Relaxed structures from a DFT study of an adlayer of tmeda on Co(0001)

They can include metastable forms and reference structures, such as a clean host or a free molecule. Learned potentials proposed many of the starting structures, and made any amorphous part.

A slab (C24Co100H64N8, net moment 165.1 μB), relaxed in rev-vdW-DF2 with the first 50 atoms held:
196
Lattice="12.3913 0 0 -6.1956 10.7311 0 0 0 27.5" pbc="T T F"
Co 0 1.431 6
Co 2.478 1.431 6
Co 4.956 1.431 6
Co 7.435 1.431 6
Co 9.913 1.431 6
Co -1.239 3.577 6
Co 1.239 3.577 6
Co 3.717 3.577 6
Co 6.196 3.577 6
Co 8.674 3.577 6
Co -2.478 5.723 6
Co 0 5.723 6
Co 2.478 5.723 6
Co 4.957 5.723 6
Co 7.435 5.723 6
Co -3.717 7.87 6
Co -1.239 7.87 6
Co 1.239 7.87 6
Co 3.717 7.87 6
Co 6.196 7.87 6
Co -4.957 10.016 6
Co -2.478 10.016 6
Co 0 10.016 6
Co 2.478 10.016 6
Co 4.957 10.016 6
Co 1.239 0.715 8.001
Co 3.717 0.715 8.001
Co 6.196 0.715 8.001
Co 8.674 0.715 8.001
Co 11.152 0.715 8.001
Co 0 2.862 8.001
Co 2.478 2.862 8.001
Co 4.957 2.862 8.001
Co 7.435 2.862 8.001
Co 9.913 2.862 8.001
Co -1.239 5.008 8.001
Co 1.239 5.008 8.001
Co 3.717 5.008 8.001
Co 6.196 5.008 8.001
Co 8.674 5.008 8.001
Co -2.478 7.154 8.001
Co 0 7.154 8.001
Co 2.478 7.154 8.001
Co 4.957 7.154 8.001
Co 7.435 7.154 8.001
Co -3.717 9.3 8.001
Co -1.239 9.3 8.001
Co 1.239 9.3 8.001
Co 3.717 9.3 8.001
Co 6.196 9.3 8.001
Co -0.009 1.44 10.029
Co 1.237 3.575 10.03
Co 3.718 3.577 10.031
Co 6.189 3.568 10.028
Co 8.67 3.579 10.029
Co 2.477 5.726 10.027
Co 7.435 5.723 10.026
Co -3.719 7.869 10.019
Co -1.242 7.873 10.026
Co 1.246 7.873 10.026
Co -4.961 10.016 10.023
Co -0.001 10.017 10.033
Co 4.953 10.019 10.031
Co 2.492 1.423 10.065
Co 4.934 1.42 10.07
Co 7.447 1.419 10.065
Co 9.892 1.425 10.065
Co -1.241 3.603 10.067
Co -2.459 5.713 10.068
Co -0.019 5.716 10.065
Co 4.955 5.743 10.063
Co 3.738 7.86 10.066
Co 6.174 7.858 10.064
Co -2.48 10.04 10.065
Co 2.478 10.035 10.064
Co -3.736 9.282 11.946
Co 1.21 0.715 11.954
Co 6.181 0.711 11.969
Co 11.151 0.724 11.967
Co 0.002 2.864 11.967
Co 2.469 2.879 11.966
Co 4.951 2.865 11.973
Co 7.423 2.866 11.959
Co 9.914 2.88 11.957
Co 1.258 5.008 11.957
Co 3.705 4.993 11.961
Co 6.208 4.989 11.955
Co 8.667 5.011 11.963
Co 7.456 7.147 11.955
Co -2.487 7.177 11.959
Co 0.007 7.181 11.954
Co 2.471 7.154 11.96
Co -1.238 9.3 11.961
Co 1.236 9.299 11.967
Co 3.721 9.303 11.962
Co 6.19 9.306 11.955
Co 3.679 0.714 12.172
Co 8.671 0.712 12.163
Co -1.228 5.044 12.181
Co 4.975 7.128 12.165
H 1.41 0.034 14.15
H 9.116 2.871 14.379
H 6.319 5.347 14.352
H 3.413 8.33 14.447
H 7.384 2.508 14.53
H 0.507 3.892 14.519
H 9.253 4.851 14.495
N -1.076 5.266 14.545
H 0.784 6.25 14.46
N 5.065 7.024 14.471
H -0.624 7.336 14.533
H 5.841 8.981 14.467
H -1.22 9.95 14.546
N 3.386 0.604 14.561
N 8.685 0.843 14.624
H 10.773 1.08 14.558
H 4.613 4.984 14.618
H -2.834 9.228 14.639
H 6.703 0.267 14.678
H 1.6 1.688 14.742
H 3.006 6.62 14.662
H 7.06 7.699 14.672
H 5.147 1.744 14.767
H 3.643 2.675 14.833
H -1.085 3.165 14.829
H 1.644 9.664 14.832
C 1.942 0.654 14.906
C 8.386 2.246 14.912
C 5.426 5.659 14.932
C -0.204 6.395 14.926
H -2.729 6.507 14.873
C -0.45 4.033 15.048
C 3.722 7.403 14.953
C 6.042 8.013 14.956
C -2.216 10.065 15.001
H 4.023 10.186 15.04
C 10.021 0.526 15.146
C -2.443 5.465 15.094
C 4.118 1.737 15.157
C 1.438 10.691 15.177
H 8.441 2.48 15.996
H -0.102 6.451 16.025
H 3.719 7.54 16.047
H -0.257 4.096 16.137
H 5.973 8.146 16.055
H -2.124 10.023 16.106
H 10.12 0.794 16.219
H 0.376 0.106 16.251
C 1.495 0.111 16.265
H 4.128 1.673 16.261
H 3.181 4.85 16.315
C 5.785 5.473 16.409
H 1.365 8.125 16.392
H -4.396 9.787 16.352
H 6.135 4.413 16.518
C -2.671 5.108 16.565
H -2.353 7.762 16.613
H 1.641 2.749 16.698
H 10.009 4.058 16.73
H 8.619 5.149 16.744
H 6.655 6.104 16.651
C 1.248 10.723 16.702
H 0.176 10.517 16.936
H 7.637 1.007 17.08
C 3.633 4.845 17.317
N 4.744 5.78 17.386
C 1.561 8.451 17.422
N 2.119 9.793 17.426
N 1.988 0.812 17.451
H 3.95 3.801 17.547
C 1.391 2.132 17.572
N -1.957 5.919 17.551
C -2.46 7.281 17.594
H 0.278 2.081 17.65
H -3.539 7.323 17.884
H 2.272 7.742 17.873
H 2.856 5.136 18.039
H 0.598 8.396 17.984
H -1.885 7.87 18.324
H 1.778 2.636 18.469
C 1.728 0.025 18.648
H -3.972 9.778 18.568
C 5.3 5.821 18.729
H 9.055 0.497 18.77
H -1.582 4.294 18.828
H 6.096 6.58 18.781
C 2.381 10.236 18.784
H -5.558 10.58 18.812
C -2.023 5.301 18.866
H 5.734 4.842 19.042
H 9.322 5.207 19.243
H 3.067 9.531 19.277
H 1.456 10.306 19.404
H 2.126 0.546 19.531
H 4.514 6.09 19.45
H -1.454 5.903 19.59

A slab (Co100, net moment 165.6 μB), relaxed in rev-vdW-DF2 with the first 50 atoms held:
100
Lattice="12.3913 0 0 -6.1956 10.7311 0 0 0 27.5" pbc="T T F"
Co 0 1.431 6
Co 2.478 1.431 6
Co 4.956 1.431 6
Co 7.435 1.431 6
Co 9.913 1.431 6
Co -1.239 3.577 6
Co 1.239 3.577 6
Co 3.717 3.577 6
Co 6.196 3.577 6
Co 8.674 3.577 6
Co -2.478 5.723 6
Co 0 5.723 6
Co 2.478 5.723 6
Co 4.957 5.723 6
Co 7.435 5.723 6
Co -3.717 7.87 6
Co -1.239 7.87 6
Co 1.239 7.87 6
Co 3.717 7.87 6
Co 6.196 7.87 6
Co -4.957 10.016 6
Co -2.478 10.016 6
Co 0 10.016 6
Co 2.478 10.016 6
Co 4.957 10.016 6
Co 1.239 0.715 8.001
Co 3.717 0.715 8.001
Co 6.196 0.715 8.001
Co 8.674 0.715 8.001
Co 11.152 0.715 8.001
Co 0 2.862 8.001
Co 2.478 2.862 8.001
Co 4.957 2.862 8.001
Co 7.435 2.862 8.001
Co 9.913 2.862 8.001
Co -1.239 5.008 8.001
Co 1.239 5.008 8.001
Co 3.717 5.008 8.001
Co 6.196 5.008 8.001
Co 8.674 5.008 8.001
Co -2.478 7.154 8.001
Co 0 7.154 8.001
Co 2.478 7.154 8.001
Co 4.957 7.154 8.001
Co 7.435 7.154 8.001
Co -3.717 9.3 8.001
Co -1.239 9.3 8.001
Co 1.239 9.3 8.001
Co 3.717 9.3 8.001
Co 6.196 9.3 8.001
Co -0.002 1.432 10.047
Co 2.476 1.432 10.047
Co 4.954 1.432 10.047
Co 7.433 1.432 10.047
Co 9.911 1.432 10.047
Co -1.241 3.578 10.047
Co 1.237 3.579 10.047
Co 3.715 3.579 10.047
Co 6.194 3.578 10.047
Co 8.672 3.578 10.047
Co -2.481 5.725 10.047
Co -0.002 5.725 10.047
Co 2.476 5.725 10.047
Co 4.954 5.724 10.047
Co 7.433 5.724 10.047
Co -3.72 7.871 10.047
Co -1.241 7.871 10.047
Co 1.237 7.871 10.047
Co 3.715 7.87 10.047
Co 6.194 7.87 10.047
Co -4.959 10.017 10.047
Co -2.48 10.017 10.047
Co -0.002 10.017 10.047
Co 2.476 10.017 10.047
Co 4.955 10.017 10.047
Co 1.236 0.717 11.988
Co 3.714 0.717 11.988
Co 6.193 0.717 11.988
Co 8.671 0.717 11.988
Co 11.149 0.717 11.988
Co -0.003 2.863 11.988
Co 2.475 2.864 11.988
Co 4.953 2.864 11.988
Co 7.432 2.863 11.988
Co 9.91 2.863 11.988
Co -1.243 5.01 11.988
Co 1.236 5.01 11.988
Co 3.714 5.01 11.988
Co 6.192 5.009 11.989
Co 8.671 5.009 11.988
Co -2.481 7.156 11.988
Co -0.003 7.156 11.988
Co 2.475 7.156 11.989
Co 4.954 7.156 11.988
Co 7.432 7.156 11.988
Co -3.72 9.302 11.988
Co -1.242 9.302 11.988
Co 1.236 9.302 11.989
Co 3.715 9.302 11.988
Co 6.193 9.302 11.988
